Relaxed surfaces of Hf5O9S (P21/c)

Miller indices refer to the conventional cell with roughly a = 26.8 Å, b = 5.2 Å, c = 5.3 Å, beta = 97.0°. A slab's termination, or an adsorbate's site, needn't be the most stable one. Unless it was free, the lattice is the bulk crystal's, which may come from another functional.

A (41-1) slab (80 Hf, 144 O and 16 S atoms), relaxed in r2SCAN with the first 120 atoms held:
240
Lattice="7.3539 0 0 -2.2071 29.2986 0 0 0 30.1448" pbc="T T F"
O 1.545 10.531 11.944
O 5.391 10.763 11.851
O 2.896 20.761 11.943
Hf 1.206 21.913 11.932
O 0.999 7.503 12.033
Hf 3.651 18.878 12.044
O 1.49 2.768 12.165
Hf 4.604 22.032 12.187
O -1.288 29.178 12.219
Hf -0.265 18.981 12.263
O 5.368 20.149 12.283
O 2.309 28.669 12.368
S 1.687 13.517 12.562
S 5.275 13.555 12.644
O 5.355 17.716 12.586
O 1.693 18.013 12.634
O -1.322 26.663 12.555
Hf 4.34 27.809 12.588
Hf -0.559 24.767 12.674
O 4.64 8.644 12.832
O 4.054 5.771 12.884
Hf 2.826 24.891 12.942
Hf 0.368 27.935 12.859
O 0.29 5.275 13.036
O 1.133 26.039 12.977
O 4.014 3.26 13.223
O 4.857 24.024 13.164
Hf 4.779 1.363 13.341
Hf 2.321 4.407 13.258
O 1.093 23.528 13.316
O 0.507 20.654 13.368
Hf 5.706 4.532 13.526
Hf 0.807 1.49 13.612
O 6.469 2.636 13.645
O 3.454 11.285 13.566
O -0.208 11.583 13.614
S -0.128 15.743 13.556
S 3.46 15.781 13.638
O 2.838 0.629 13.832
O -0.221 9.149 13.918
Hf 5.412 10.318 13.937
O 6.435 0.121 13.981
Hf 0.542 7.266 14.013
O 3.657 26.53 14.035
Hf 1.496 10.42 14.157
O 4.148 21.796 14.167
Hf 3.941 7.385 14.268
O 2.251 8.538 14.257
O -0.244 18.536 14.349
O 3.602 18.768 14.256
O 5.962 6.526 14.506
O 2.212 6.023 14.646
O 1.638 3.128 14.704
Hf 3.554 13.302 14.704
Hf -0.206 13.337 14.781
Hf 1.718 17.512 14.753
Hf 5.312 17.548 14.829
O -0.125 27.721 14.83
O -0.7 24.826 14.888
O 2.904 24.324 15.027
O 1.757 12.313 15.185
O 5.264 12.082 15.278
O -0.738 22.312 15.276
Hf 4.925 23.464 15.265
O 4.718 9.054 15.366
Hf 0.017 20.429 15.377
O 5.209 4.319 15.499
Hf 0.97 23.583 15.521
O 4.638 1.43 15.553
Hf 3.454 20.531 15.597
O 1.733 21.7 15.616
O 0.882 0.921 15.702
Hf 2.913 0.061 15.921
S 5.406 15.068 15.896
O 1.72 19.266 15.92
O 2.397 28.214 15.889
S 1.641 15.106 15.977
O 5.412 19.564 15.968
Hf 3.161 26.317 16.008
Hf 6.294 0.187 16.192
O 0.419 7.322 16.218
O 1.005 10.195 16.166
Hf -0.809 26.442 16.276
O 4.852 27.589 16.311
O 4.01 6.825 16.37
O 1.222 25.575 16.498
O 0.379 4.811 16.556
Hf 6.04 5.958 16.592
O 4.813 25.078 16.65
Hf 1.144 2.914 16.675
O 4.227 22.205 16.702
Hf 4.526 3.04 16.946
Hf 2.071 6.083 16.86
O -0.181 12.836 16.899
O 3.511 13.134 16.948
S 3.591 17.294 16.89
O 2.834 4.186 16.979
S -0.175 17.332 16.972
O 6.557 2.18 17.165
O 2.8 1.672 17.315
Hf 4.262 8.817 17.347
O 3.499 10.7 17.251
Hf 1.778 11.869 17.27
O 0.022 28.081 17.369
Hf 5.215 11.971 17.49
O 0.513 23.346 17.501
Hf 0.307 8.936 17.602
O 5.97 10.088 17.591
O -0.032 20.318 17.589
O 3.475 20.086 17.683
O 2.327 8.076 17.84
O 5.357 4.679 18.037
O 5.931 7.574 17.979
Hf -0.08 14.852 18.038
Hf 3.513 14.888 18.114
Hf 5.438 19.063 18.087
Hf 1.678 19.098 18.163
O 3.02 26.377 18.222
O 3.594 29.272 18.164
O -0.73 25.874 18.361
O 4.134 18.805 7.504
O -0.83 21.674 8.212
O -0.188 24.715 8.156
O 2.834 21.446 8.279
O 1.564 18.701 8.518
Hf 4.746 20.367 8.54
O 5.136 1.305 8.838
O -0.843 19.226 8.761
Hf 3.383 17.608 8.91
Hf 0.819 20.568 8.855
O 2.318 27.563 8.924
Hf -0.093 17.369 8.995
O -1.417 27.283 8.982
O 2.34 25.08 9.097
O 1.678 16.328 9.222
O 5.327 16.637 9.236
Hf 0.547 26.195 9.215
O 4.713 24.488 9.307
Hf 3.037 23.179 9.429
O 0.895 7.221 9.504
Hf -0.885 23.394 9.45
Hf 3.952 26.426 9.511
O 0.299 4.148 9.595
O 3.907 3.872 9.67
O 0.323 1.66 9.784
Hf 5.879 2.784 9.892
O 1.091 22.504 9.859
O 2.693 1.08 10.036
O 3.953 19.234 10.016
O 4.696 22.024 10.016
Hf -1.186 29.049 10.106
Hf 2.243 29.274 10.135
Hf 1.923 3.019 10.208
S 3.519 14.04 10.202
S -0.218 14.069 10.212
O -0.292 9.82 10.338
O 3.444 10.139 10.306
O 3.433 7.595 10.45
O 4.228 28.391 10.543
Hf 1.594 8.716 10.552
O 5.811 6.971 10.668
O -0.074 25.022 10.699
O 0.469 27.901 10.68
Hf 4.138 5.66 10.77
Hf 0.217 5.872 10.801
O 0.526 20.214 10.807
Hf 5.061 8.906 10.858
O -0.102 17.208 10.943
O 3.438 16.978 10.977
O 2.202 5.001 11.209
O 5.799 4.507 11.341
Hf 1.69 15.794 11.315
Hf 5.291 15.857 11.313
O 5.275 1.603 11.378
Hf -0.153 11.713 11.496
O 2.919 23.296 11.528
O 3.574 26.116 11.455
Hf 3.438 11.8 11.556
O -0.819 22.803 11.684
O 5.468 13.808 18.54
O 1.645 13.58 18.612
Hf 3.773 22.035 18.646
O 1.012 10.654 18.743
Hf 1.272 25.043 18.701
O 1.038 2.97 18.849
O 1.568 5.849 18.82
O 3.027 23.921 18.839
Hf 4.698 25.25 18.779
O 4.631 2.472 18.993
Hf -0.121 22.226 19.131
O 5.409 23.321 19.1
S 1.741 16.535 19.192
S 5.359 16.589 19.217
O 5.383 20.87 19.34
Hf -0.428 27.867 19.335
Hf 6.62 1.607 19.399
Hf 2.691 1.833 19.431
O 1.858 21.153 19.389
O 1.016 0.499 19.505
O 4.17 8.838 19.515
O 4.715 11.683 19.501
O 0.406 8.363 19.656
Hf 2.966 28.113 19.66
O 1.174 29.225 19.757
O 1.187 26.749 19.944
O 4.93 27.021 19.876
Hf 4.917 4.446 19.999
S -0.101 18.688 20.025
Hf 2.393 7.489 20.067
Hf 5.823 7.705 20.097
S 3.541 18.66 20.081
O 0.599 23.762 20.052
O 4.147 6.371 20.168
O 3.532 14.341 20.205
O -0.135 14.593 20.184
Hf 0.961 4.686 20.315
O 6.517 5.796 20.421
O 2.929 3.598 20.54
O 6.546 3.316 20.608
O 5.923 0.289 20.705
Hf 0.665 10.325 20.694
Hf 5.466 13.354 20.737
Hf 1.594 13.529 20.696
O -0.102 12.231 20.923
Hf 4.089 10.548 20.988
O 2.297 11.657 21.034
O 6.044 9.45 21.232
O 2.316 9.186 21.277
Hf 3.577 16.274 21.305
Hf -0.159 16.386 21.298
Hf 5.393 20.143 21.341
Hf 1.796 20.244 21.312
O 1.703 6.161 21.365
O -0.126 21.128 21.418
O 5.367 15.203 21.821
O 3.616 21.007 21.772
O 1.722 15.185 21.885
O 4.766 12.056 22.051
S 1.703 17.972 22.512
S 5.411 17.938 22.566

A (011) slab (60 Hf, 108 O and 12 S atoms), relaxed in r2SCAN with the first 60 atoms held:
180
Lattice="7.3539 0 0 -2.377 26.6689 0 0 0 25.1318" pbc="T T F"
O 1.005 7.296 11.162
O 1.575 2.217 11.309
O 5.264 9.374 11.337
O 5.931 4.12 11.423
O 1.757 9.621 11.372
O -0.21 23.79 11.444
Hf 4.262 5.512 11.496
Hf -0.206 10.71 11.534
Hf 3.554 10.717 11.45
Hf 4.864 0.412 11.625
O 2.327 4.624 11.553
O 0.428 18.666 11.57
O 4.143 25.685 11.558
S -0.128 13.406 11.677
O 4.728 20.591 11.699
O 0.546 26.2 11.683
Hf 0.307 5.487 11.777
S 3.46 13.398 11.766
O 5.355 15.599 11.823
O 1.137 21.097 11.815
Hf 3.076 21.985 11.762
Hf 0.891 0.386 11.923
Hf 3.651 16.877 11.934
O 1.693 15.833 12.013
Hf -0.894 21.959 12.057
Hf -0.265 16.856 12.176
O 5.97 6.491 12.343
O 3.499 7.191 12.355
O 6.554 1.362 12.524
O 4.099 2.114 12.471
O 2.312 23.687 12.607
O 4.767 22.935 12.661
O 5.368 17.859 12.777
O 2.896 18.558 12.788
Hf 1.778 8.193 12.956
Hf 2.406 3.09 13.075
O -0.181 9.216 13.118
Hf 5.215 8.172 13.197
Hf 0.621 24.663 13.209
O 0.375 3.952 13.316
O 3.511 9.45 13.309
Hf 5.791 3.064 13.37
O 4.138 4.458 13.433
S 5.406 11.651 13.365
Hf 1.206 19.562 13.355
O -1.41 25.518 13.449
S 1.641 11.643 13.455
Hf 4.002 24.637 13.506
O 1.084 6.384 13.562
Hf 1.718 14.339 13.598
Hf 4.604 19.537 13.636
O -0.815 20.425 13.579
O 2.346 26.033 13.573
O 1.723 1.259 13.687
Hf 5.312 14.332 13.681
O 2.935 20.93 13.709
O -0.244 15.428 13.76
O 3.602 15.675 13.795
O -0.063 22.832 13.823
O 0.507 17.753 13.969
O 1.575 10.696 7.342
O 4.656 7.613 7.425
O 5.156 2.454 7.598
O 5.35 10.409 7.621
O 3.372 24.008 7.735
O 2.204 4.653 7.753
O 5.961 5.067 7.818
O 0.388 26.224 7.821
O 4.043 18.859 7.863
Hf 0.517 5.788 8.036
S 3.529 13.659 8.013
O 0.966 21.093 7.962
O 4.188 26.625 7.973
Hf 3.975 5.913 8.136
Hf 3.395 11.183 8.097
Hf -0.179 11.306 8.143
S -0.255 13.782 8.059
O 4.776 21.507 8.101
Hf 1.121 0.699 8.217
O 1.663 15.976 8.184
Hf 4.548 0.735 8.271
Hf -0.673 22.248 8.346
Hf 2.761 22.288 8.41
O 2.207 7.019 8.455
O 5.339 16.26 8.463
Hf -0.066 17.01 8.538
O -0.202 7.581 8.594
Hf 3.388 17.17 8.587
O 0.418 2.553 8.681
O -1.37 24.096 8.822
O 2.818 1.785 8.854
Hf 5.332 8.582 8.998
O 1.601 18.233 9.038
O -0.796 18.868 9.043
O 1.025 23.335 8.982
Hf 5.93 3.379 9.182
Hf 4.15 24.936 9.318
O 3.37 9.529 9.378
Hf 4.755 19.81 9.454
O 4.018 4.329 9.634
Hf 1.454 8.467 9.602
O -0.179 9.781 9.57
Hf 2.099 3.447 9.669
O 0.411 4.865 9.761
Hf 0.301 24.991 9.815
O 2.214 25.838 9.765
O 4.608 6.816 9.86
S 1.682 11.983 9.924
Hf 1.668 14.578 9.91
Hf 5.29 14.614 9.889
Hf 0.896 19.859 9.913
O 2.806 20.728 9.893
O -1.383 26.397 9.911
O 5.303 1.6 10.002
S 5.304 11.967 9.982
O -0.796 21.262 10.038
O 3.414 15.708 10.125
O 3.518 23.156 10.138
O -0.082 15.993 10.198
O 4.032 18.106 10.32
O 4.834 6.943 14.812
O 1.594 9.056 14.934
O 5.348 1.893 14.994
O 5.452 9.341 15.007
O 2.309 3.787 15.094
S 3.563 13.083 15.15
O 3.564 23.449 15.13
O 6.06 4.322 15.238
Hf 0.616 5.19 15.219
Hf 3.576 10.435 15.243
Hf -0.156 10.471 15.222
S -0.169 13.066 15.208
O 0.518 25.321 15.221
Hf 1.211 0.058 15.317
O 4.258 18.233 15.272
O 1.101 20.185 15.37
O 4.275 25.88 15.366
Hf 0.058 16.582 15.529
O 4.848 20.721 15.498
Hf -0.587 21.602 15.463
O 1.691 15.268 15.562
Hf 4.111 5.239 15.678
Hf 4.716 0.113 15.814
O 5.496 15.52 15.754
Hf 2.936 21.67 15.95
O 2.309 6.181 16.088
O -0.089 6.817 16.094
Hf 3.534 16.468 16.134
O 0.487 1.714 16.15
O 2.883 0.953 16.309
O -1.305 23.264 16.278
Hf 5.478 7.879 16.545
O 1.714 17.468 16.538
O 1.094 22.496 16.451
Hf 1.578 8.04 16.594
Hf 6.106 2.761 16.722
O 3.527 8.789 16.669
O -0.695 18.03 16.677
Hf 2.185 2.801 16.785
O -0.151 9.073 16.947
Hf 4.318 24.314 16.86
Hf 0.391 24.351 16.915
O 4.09 3.542 17.031
Hf 1.692 13.743 16.989
Hf 5.471 13.866 17.035
Hf 4.891 19.136 16.996
S 1.767 11.267 17.073
S 5.337 11.39 17.119
Hf 0.996 19.261 17.096
O 0.547 3.956 17.17
O 2.301 25.093 17.159
O 4.824 6.19 17.269
O 2.906 19.982 17.314
O -1.253 25.494 17.311
O 5.494 1.041 17.397
O -0.692 20.396 17.379
O 3.516 14.641 17.51
O 3.711 22.596 17.534
O 4.21 17.436 17.706
O -0.063 14.354 17.789

A (21-1) slab (60 Hf, 108 O and 12 S atoms), relaxed in r2SCAN with the first 72 atoms held:
180
Lattice="7.3539 0 0 -2.292 27.0323 0 0 0 27.472" pbc="T T F"
O -0.221 8.665 11.365
O 3.454 10.822 11.551
O 5.209 3.594 11.706
Hf 5.412 9.793 11.672
O -0.208 11.098 11.671
Hf 1.496 9.838 11.91
Hf 3.651 18.556 11.949
O 5.355 17.295 12.187
Hf -0.265 18.601 12.187
O -0.063 24.8 12.153
O 1.693 17.572 12.308
O 2.896 20.405 12.315
Hf 1.144 1.942 12.5
O 5.368 19.729 12.494
S -0.128 15.145 12.641
Hf 1.206 21.525 12.589
O -0.815 22.416 12.57
O 2.935 22.937 12.559
O 4.718 8.215 12.746
S 3.46 15.161 12.73
O 2.8 0.58 12.813
O 6.557 1.11 12.794
Hf 4.526 1.998 12.793
O 0.379 3.81 12.852
Hf 4.604 21.577 12.866
O 2.834 3.1 13.107
O 0.419 6.327 13.144
Hf 6.04 4.913 13.17
O 4.01 5.808 13.168
Hf -0.206 12.511 13.234
Hf 3.554 12.495 13.152
O 3.509 25.758 13.217
O 5.264 11.171 13.407
O 1.757 11.419 13.374
Hf 2.071 4.967 13.46
O 0.507 19.95 13.67
O 1.005 9.124 13.802
Hf -0.559 24.107 14.012
O -0.244 17.655 14.098
O 3.602 17.903 14.065
Hf 1.718 16.563 14.238
O 5.357 3.316 14.255
Hf 5.312 16.579 14.32
O 1.093 22.747 14.328
O 4.857 23.266 14.304
Hf 2.826 24.161 14.302
O -1.322 25.974 14.364
Hf 4.262 7.497 14.606
O 1.133 25.264 14.62
Hf 6.632 0.044 14.679
O 4.601 0.932 14.678
O 1.004 1.461 14.659
S 5.406 13.913 14.742
O 4.148 20.859 14.726
S 1.641 13.929 14.83
O 5.931 6.137 14.913
O 2.327 6.658 14.902
Hf 0.307 7.549 14.883
Hf 2.66 0.099 14.972
O 3.499 9.345 14.978
O 5.97 8.669 15.157
O -0.181 11.502 15.164
O 1.575 4.274 15.319
Hf 1.778 10.473 15.285
O 3.511 11.779 15.284
Hf 5.215 10.518 15.523
Hf 0.017 19.236 15.562
O 1.72 17.976 15.801
Hf 3.454 19.281 15.8
O 3.657 25.48 15.766
O 5.412 18.252 15.921
O 1.733 20.409 16.107
O 4.142 19.607 7.522
O 1.518 3.052 8.114
O 1.543 19.269 8.419
Hf -0.099 17.845 8.632
Hf 3.384 18.114 8.604
O 1.693 16.818 8.654
O 5.311 17.104 8.696
O -0.855 19.681 8.901
Hf 4.749 20.865 8.913
O 2.836 21.986 8.931
O -0.825 22.168 8.928
O 6.443 0.185 9.121
O 2.844 0.607 9.096
Hf 4.76 1.361 9.146
S 3.512 14.416 9.075
S -0.221 14.558 9.054
Hf 0.866 1.507 9.165
O 4.04 3.234 9.179
O 6.45 2.672 9.277
Hf 0.822 20.962 9.27
O 1.593 11.225 9.421
Hf 2.229 4.288 9.495
O 0.291 5.383 9.529
O 3.999 5.664 9.532
O 5.384 11.29 9.453
O -0.25 25.021 9.596
Hf 3.468 12.013 9.836
Hf -0.178 12.172 9.836
Hf 5.642 4.431 9.896
O 3.917 19.424 10.068
O 4.652 8.586 10.267
Hf 5.287 15.853 10.547
O 3.447 17.022 10.479
O -0.105 17.26 10.5
Hf 3.027 23.354 10.485
O 1.59 2.749 10.64
Hf 1.69 15.836 10.604
Hf -0.898 23.487 10.607
O 2.35 25.31 10.561
O 1.102 22.581 10.74
O 4.687 22.073 10.752
O 4.713 24.589 10.827
Hf 0.529 26.288 10.863
O 0.883 0.311 11.02
O 4.653 0.817 11.034
Hf 0.513 6.751 11.086
O 0.547 20.141 11.088
Hf 3.962 6.993 11.155
O 2.179 8.054 11.25
O 2.161 5.493 11.335
O 5.928 6.011 11.335
Hf 4.032 26.447 11.26
S 1.693 13.32 11.355
S 5.313 13.323 11.401
S -0.18 15.754 16.117
S 3.553 15.751 16.071
O 2.938 23.063 16.136
O -0.648 23.581 16.137
Hf 4.834 2.627 16.212
O -0.667 21.02 16.222
Hf 4.904 22.081 16.317
O 6.505 1.225 16.438
O 0.966 8.933 16.384
Hf 0.999 22.323 16.386
O 2.922 1.731 16.452
Hf 0.984 2.786 16.609
O 4.153 4.485 16.645
O 0.41 6.493 16.732
O 4.179 7.001 16.72
O -0.077 26.325 16.832
O 6.517 3.764 16.911
Hf 2.41 5.587 16.865
Hf -0.177 13.238 16.868
Hf 3.579 13.22 16.925
Hf 5.839 5.72 16.987
O 1.618 11.814 16.972
O 5.419 12.052 16.993
O 4.214 20.488 17.205
O 4.949 9.65 17.404
Hf 1.691 16.902 17.636
Hf 5.398 17.061 17.636
Hf 3.225 24.643 17.576
O 1.762 4.053 17.876
O 4.867 23.41 17.94
O 1.221 23.691 17.943
O 3.482 17.784 18.019
Hf -0.717 24.786 17.977
O -0.081 17.849 18.051
Hf 0.69 8.112 18.202
O 2.416 26.402 18.195
Hf 2.939 0.535 18.307
Hf 6.398 0.681 18.326
O 4.826 25.84 18.293
O 0.96 1.434 18.376
O 4.715 1.857 18.351
S 1.733 14.516 18.418
S 5.354 14.658 18.397
O 2.337 6.906 18.544
O 6.03 7.088 18.541
Hf 4.118 8.209 18.559
O 2.367 9.392 18.571
Hf 1.611 11.229 18.84
O 3.555 11.97 18.776
O -0.181 12.256 18.818
Hf 5.482 10.96 18.868
O -0.03 9.805 19.052
O -0.006 26.022 19.357
O 4.724 9.467 19.95

A (31-1) slab (60 Hf, 108 O and 12 S atoms), relaxed in r2SCAN with the first 88 atoms held:
180
Lattice="7.3539 0 0 1.4274 27.9474 0 0 0 28.65" pbc="T T F"
Hf 5.706 4.449 11.794
S 1.687 13.485 11.909
S 5.275 13.513 11.994
Hf 3.651 18.87 12.033
O 2.935 23.293 12.072
O 2.896 20.751 12.158
O 6.539 22.778 12.15
Hf 7.088 18.945 12.264
Hf 1.206 21.896 12.284
O 5.355 17.65 12.433
O 5.368 20.103 12.422
O 3.509 26.175 12.36
O 1.693 17.94 12.516
Hf 0.542 7.105 12.603
O 3.454 11.149 12.639
Hf 4.604 21.984 12.552
O 7.133 8.986 12.733
O 7.146 11.439 12.722
O 1.638 2.914 12.795
Hf 3.941 7.193 12.871
Hf 5.412 10.144 12.892
O 5.962 6.311 13.005
O 2.251 8.339 12.998
O 2.212 5.796 13.083
Hf 1.496 10.22 13.122
S 3.46 15.604 13.247
S 7.226 15.577 13.161
O 4.638 1.127 13.436
Hf 6.795 24.641 13.361
O 0.882 0.604 13.523
O 6.032 26.538 13.47
O 7.861 20.475 13.56
Hf 2.826 24.733 13.642
Hf 4.34 27.672 13.639
O 5.209 4.002 13.727
O 4.857 23.845 13.76
O 8.487 25.867 13.814
O 8.447 23.334 13.851
Hf 7.722 27.764 13.923
Hf 3.554 13.015 14.01
Hf 7.148 13.041 14.09
O 4.718 8.719 14.16
O 3.602 18.496 14.216
O 7.11 18.254 14.281
O 5.264 11.736 14.434
O 1.757 11.977 14.369
O 4.148 21.513 14.49
Hf 1.718 17.19 14.56
Hf 5.312 17.216 14.64
Hf 1.144 2.467 14.727
O 0.379 4.364 14.836
O 0.419 6.898 14.799
O 4.01 6.387 14.89
O 3.657 26.23 14.923
Hf 4.526 2.56 15.011
Hf 6.04 5.499 15.008
O 6.557 1.679 15.127
O 1.005 9.756 15.09
O 2.8 1.157 15.214
O 2.834 3.694 15.18
Hf 2.071 5.591 15.289
S 5.406 14.627 15.403
S 1.641 14.655 15.489
Hf 7.371 20.012 15.528
O 2.904 23.92 15.645
O 6.654 24.435 15.567
O 6.616 21.893 15.652
Hf 3.454 20.087 15.758
Hf 4.925 23.038 15.779
O 1.72 18.792 15.928
O 1.733 21.245 15.917
O 7.228 27.317 15.855
O 5.412 19.082 16.011
Hf 8.324 23.126 16.047
Hf 4.262 8.247 16.098
O 7.173 12.291 16.134
O 3.499 10.128 16.228
O 3.511 12.581 16.217
O 5.357 4.056 16.29
Hf 7.66 8.335 16.366
Hf 1.778 11.286 16.386
O 2.327 7.453 16.5
O 5.97 9.481 16.492
O 5.931 6.938 16.578
Hf 5.215 11.362 16.617
S 3.591 16.719 16.656
S 7.179 16.746 16.741
Hf 3.161 25.783 16.856
O 4.134 19.357 7.512
O 1.554 19.136 8.483
O 2.833 21.883 8.602
O 6.533 22.112 8.559
Hf 4.751 20.785 8.73
Hf 7.259 17.756 8.831
Hf 3.384 18.011 8.769
O 6.505 19.622 8.829
O 7.163 25.124 8.873
O 1.687 16.716 8.954
O 5.317 17.018 8.989
Hf 8.175 20.938 9.07
S 3.512 14.349 9.637
S 7.118 14.485 9.628
O 2.346 25.368 9.862
Hf 3.041 23.45 9.965
Hf 6.473 23.666 10.005
O 4.718 24.765 10.044
O 5.937 27.557 9.999
O 2.328 27.851 9.964
O 3.944 19.485 10.061
Hf 7.908 26.469 10.104
O 1.534 2.934 10.244
O 8.451 22.728 10.311
O 4.702 22.233 10.387
Hf 3.951 26.665 10.444
O 1.577 11.095 10.518
O 5.385 11.209 10.483
Hf 3.464 12.004 10.732
Hf 7.167 12.168 10.713
O 3.439 17.139 10.758
O 7.252 17.386 10.751
Hf 1.691 15.946 10.981
Hf 5.282 15.989 10.953
O 7.889 20.338 10.97
O 4.076 3.154 11.219
Hf 4.753 1.23 11.321
O 0.33 5.435 11.332
Hf 0.839 1.472 11.37
O 6.437 2.553 11.39
O 4.064 5.625 11.361
O 7.298 25.112 11.431
Hf 2.298 4.28 11.472
O 2.814 0.532 11.677
O 4.608 8.705 11.729
O 6.403 0.022 11.752
O 1.036 2.262 16.898
O 4.258 21.526 16.921
O 4.625 1.752 16.973
O 1.569 5.12 17.219
Hf 6.568 25.951 17.178
Hf 6.6 0.812 17.28
Hf 2.685 1.053 17.329
O 4.803 24.606 17.289
O 8.536 24.796 17.318
O 2.429 27.679 17.26
O 4.79 27.078 17.431
O 0.977 9.893 17.68
Hf 3.584 14.242 17.697
Hf 7.176 14.285 17.669
O 1.614 12.846 17.899
O 5.427 13.092 17.892
Hf 1.699 18.063 17.937
Hf 5.402 18.227 17.918
O 7.289 19.136 18.132
Hf 4.915 3.566 18.206
O 3.482 19.022 18.167
O 0.415 7.503 18.339
O 4.165 7.998 18.263
O 7.332 27.298 18.406
Hf 0.958 3.762 18.546
O 4.148 5.467 18.606
Hf 2.393 6.565 18.645
O 4.922 10.746 18.589
O 6.538 2.38 18.686
O 2.929 2.675 18.652
Hf 5.825 6.782 18.685
O 6.52 4.863 18.788
S 1.748 15.746 19.022
S 5.354 15.882 19.013
Hf 0.691 9.293 19.58
O 3.55 13.213 19.661
O 7.18 13.516 19.696
O 1.703 5.107 19.777
O 2.361 10.61 19.821
Hf 1.607 12.475 19.819
Hf 4.116 9.447 19.92
Hf 5.483 12.22 19.881
O 6.034 8.348 20.048
O 2.334 8.12 20.091
O 7.312 11.095 20.167
O 4.732 10.874 21.138

A (11-1) slab (60 Hf, 108 O and 12 S atoms), relaxed in r2SCAN with the first 74 atoms held:
180
Lattice="7.3539 0 0 1.3424 26.5983 0 0 0 27.6682" pbc="T T F"
O 0.379 3.158 11.501
O 2.834 2.421 11.658
Hf 3.076 22.926 11.735
O 4.728 21.536 11.864
O 1.137 22.054 11.91
Hf 6.04 4.208 11.966
O 4.718 7.537 11.994
O 7.782 19.611 12.002
Hf 6.46 22.941 12.031
O 4.01 5.095 12.086
O 0.419 5.612 12.132
Hf 2.071 4.223 12.261
O 2.312 24.728 12.338
O 4.767 23.99 12.495
Hf 3.651 17.89 12.609
O 5.355 16.609 12.675
O 5.357 2.479 12.824
S 7.226 14.417 12.832
O 1.693 16.867 12.831
Hf 7.975 25.778 12.799
O 4.601 0.059 12.92
S 3.46 14.421 12.922
Hf 7.088 17.902 12.851
O 1.004 0.586 12.972
Hf 3.554 11.722 12.978
O 5.264 10.376 13.051
O 1.757 10.626 13.051
Hf 7.148 11.726 13.062
Hf 4.002 25.792 13.098
O 1.005 8.294 13.164
O 2.896 19.672 13.224
O 5.368 18.978 13.309
Hf 1.206 20.745 13.647
Hf 4.262 6.573 13.74
O 6.539 21.631 13.749
O 7.291 24.049 13.66
O 2.935 22.148 13.809
O 5.931 5.184 13.859
O 2.327 5.701 13.919
Hf 4.604 20.759 13.928
O 1.575 3.283 14.009
Hf 7.66 6.587 14.021
O 5.97 7.66 14.445
O 3.499 8.354 14.36
O 7.861 19.038 14.504
Hf 4.864 1.54 14.57
Hf 1.718 15.606 14.606
O 7.11 16.706 14.617
O 3.602 16.956 14.618
O 6.52 0.148 14.696
O 2.923 0.675 14.749
S 5.406 12.911 14.746
Hf 5.312 15.61 14.69
Hf 1.778 9.43 14.817
O 7.173 10.465 14.837
S 1.641 12.915 14.836
O 3.509 24.853 14.844
Hf 0.891 1.554 14.869
O 3.511 10.723 14.994
Hf 5.215 9.442 15.059
O 4.099 3.342 15.174
O 6.554 2.604 15.33
Hf 6.795 23.109 15.407
O 8.447 21.72 15.536
Hf 2.406 4.391 15.638
O 4.857 22.237 15.582
O 1.084 7.721 15.666
O 4.148 19.795 15.674
Hf 2.826 23.124 15.703
O 0.375 5.279 15.758
O 4.138 5.796 15.804
Hf 5.791 4.406 15.933
O 6.032 24.911 16.01
O 8.487 24.174 16.167
O 3.474 24.634 7.53
O 8.353 21.652 8.174
O 4.764 22.054 8.152
O 4.053 19.323 8.287
Hf 6.672 22.826 8.322
Hf 2.783 22.987 8.362
O 8.367 24.128 8.526
O 5.957 24.651 8.654
O 1.588 11.097 8.948
O 1.659 16.518 9.031
Hf 4.165 25.683 9.079
O 0.904 0.179 9.247
O 5.355 10.859 9.239
S 3.528 14.16 9.179
S 7.112 14.277 9.212
O 5.347 16.83 9.249
Hf 7.288 17.6 9.239
O 4.595 0.409 9.291
Hf 3.392 17.752 9.255
O 4.623 8.034 9.471
O 1.607 18.891 9.519
O 6.56 19.524 9.461
Hf 7.589 25.768 9.464
Hf 3.415 11.702 9.607
Hf 7.177 11.819 9.639
Hf 4.738 20.502 9.708
O 2.827 21.543 10.035
O 3.478 23.997 9.999
O 2.202 5.151 10.134
O 6.555 22.035 10.122
O 6.013 5.647 10.242
Hf 8.262 20.626 10.159
Hf 0.553 6.346 10.285
O 5.2 3.151 10.419
Hf 4.009 6.393 10.394
O 7.214 8.235 10.486
O 2.258 7.552 10.719
O 4.019 18.927 10.83
Hf 5.347 9.202 10.86
Hf 1.67 15.339 10.917
Hf 5.295 15.371 10.888
Hf 1.13 1.291 11.014
O 3.42 16.501 10.97
O 7.271 16.79 11.009
O 6.551 0.503 11.133
Hf 4.566 1.485 11.124
O 3.389 10.227 11.096
O 7.21 24.664 11.12
O 4.088 26.559 11.051
O 7.17 10.517 11.265
S 1.687 12.759 11.297
S 5.303 12.756 11.348
Hf 1.481 9.233 11.456
Hf 7.385 18.1 16.212
S 3.563 14.576 16.32
S 7.179 14.573 16.371
O 1.697 16.815 16.403
O 0.973 0.231 16.535
O 1.657 2.668 16.549
Hf 4.3 25.847 16.544
O 4.778 0.773 16.617
O 5.477 17.105 16.573
O 1.595 10.542 16.659
O 5.446 10.831 16.698
Hf 7.736 26.041 16.655
O 4.847 8.405 16.838
Hf 3.572 11.961 16.78
Hf 7.196 11.993 16.752
Hf 3.52 18.13 16.808
O 6.608 19.78 16.949
O 1.652 19.097 17.182
O 3.666 24.181 17.25
Hf 4.858 20.939 17.275
Hf 8.313 20.986 17.383
O 2.853 21.685 17.427
O 2.311 5.297 17.546
Hf 0.604 6.706 17.509
O 6.664 22.181 17.535
O 6.04 5.789 17.634
O 5.389 3.335 17.669
Hf 4.129 6.83 17.96
Hf 1.689 15.513 18.029
O 7.259 8.441 18.149
Hf 5.451 15.63 18.061
Hf 1.277 1.564 18.204
O 2.306 7.808 18.207
O 4.243 19.298 18.197
O 2.929 0.325 18.377
O 6.619 0.554 18.421
Hf 5.474 9.58 18.413
Hf 1.578 9.732 18.429
O 3.519 10.502 18.419
O 3.511 16.473 18.43
S 1.754 13.055 18.456
S 5.338 13.172 18.489
Hf 4.701 1.649 18.59
O 7.207 10.814 18.637
O 7.278 16.235 18.72
O 2.909 2.681 19.014
O 0.499 3.204 19.142
Hf 6.083 4.345 19.306
Hf 2.194 4.506 19.346
O 4.813 8.009 19.381
O 4.102 5.278 19.516
O 0.513 5.68 19.494
O 5.392 2.698 20.138
